Relaxed point defects in PaInO4 (I41/a)

Each is one defect in a periodic cell, named by the atoms that it adds and removes. Nearby atoms may have rearranged, and its site needn't be the most stable one. Unless it was free, the lattice is the bulk crystal's, which may come from another functional.

One O vacancy (In10O39Pa10), relaxed in r2SCAN:
59
Lattice="7.9744 2.6581 -5.4489 -2.6581 7.9744 -5.4489 -2.6581 7.9744 5.4489" pbc="T T T"
O 4.236 10.676 -8.089
In 0.045 9.333 -6.907
Pa 2.667 11.973 -6.857
In 5.199 9.326 -6.794
O -1.497 8.311 -5.871
O 3.87 13.553 -5.861
O 6.689 5.108 -5.847
O 3.923 8.128 -5.68
O 1.385 10.403 -5.694
O 3.964 10.803 -5.354
O 1.475 13.047 -5.184
O 3.828 5.529 -5.114
O 1.476 7.685 -5.075
O -1.511 10.928 -5.128
In 5.267 6.69 -4.151
Pa -2.739 9.352 -4.249
In 0.043 11.949 -4.151
Pa 2.57 3.997 -4.08
Pa 2.612 9.258 -4.102
Pa 2.637 14.666 -4.112
In -0.266 6.943 -3.815
O 1.022 5.243 -3.056
O 6.354 5.205 -3.129
O 4.195 13.448 -3.115
O 4.149 8.01 -2.966
O 1.087 10.555 -2.986
O -1.18 13.212 -3.01
O 1.013 15.826 -2.987
O 4.154 2.657 -2.942
O 3.801 10.6 -2.617
O 1.492 2.761 -2.421
O -1.675 5.201 -2.39
O 3.722 5.151 -2.418
O -1.639 10.233 -2.441
O 1.522 13.368 -2.44
O 1.587 8.148 -2.33
O -1.642 15.689 -2.332
In -2.609 11.889 -1.512
Pa -0.034 4.045 -1.42
In 2.692 6.646 -1.403
Pa 5.341 9.273 -1.389
In 2.627 11.897 -1.442
Pa 0.037 9.316 -1.263
Pa -0.033 14.551 -1.326
O -1.127 7.647 -0.506
O -1.204 12.916 -0.353
O 1.27 5.573 -0.313
O 4.023 7.772 -0.259
O 1.217 10.888 -0.248
O 3.999 10.446 0.109
O -1.207 5.073 0.302
O -1.248 10.307 0.333
O -4.182 13.61 0.311
O 1.193 8.258 0.418
Pa 0.022 6.603 1.34
In -2.751 9.26 1.378
In 2.718 9.349 1.359
O -1.566 7.8 2.297
O -1.153 5.364 3.018
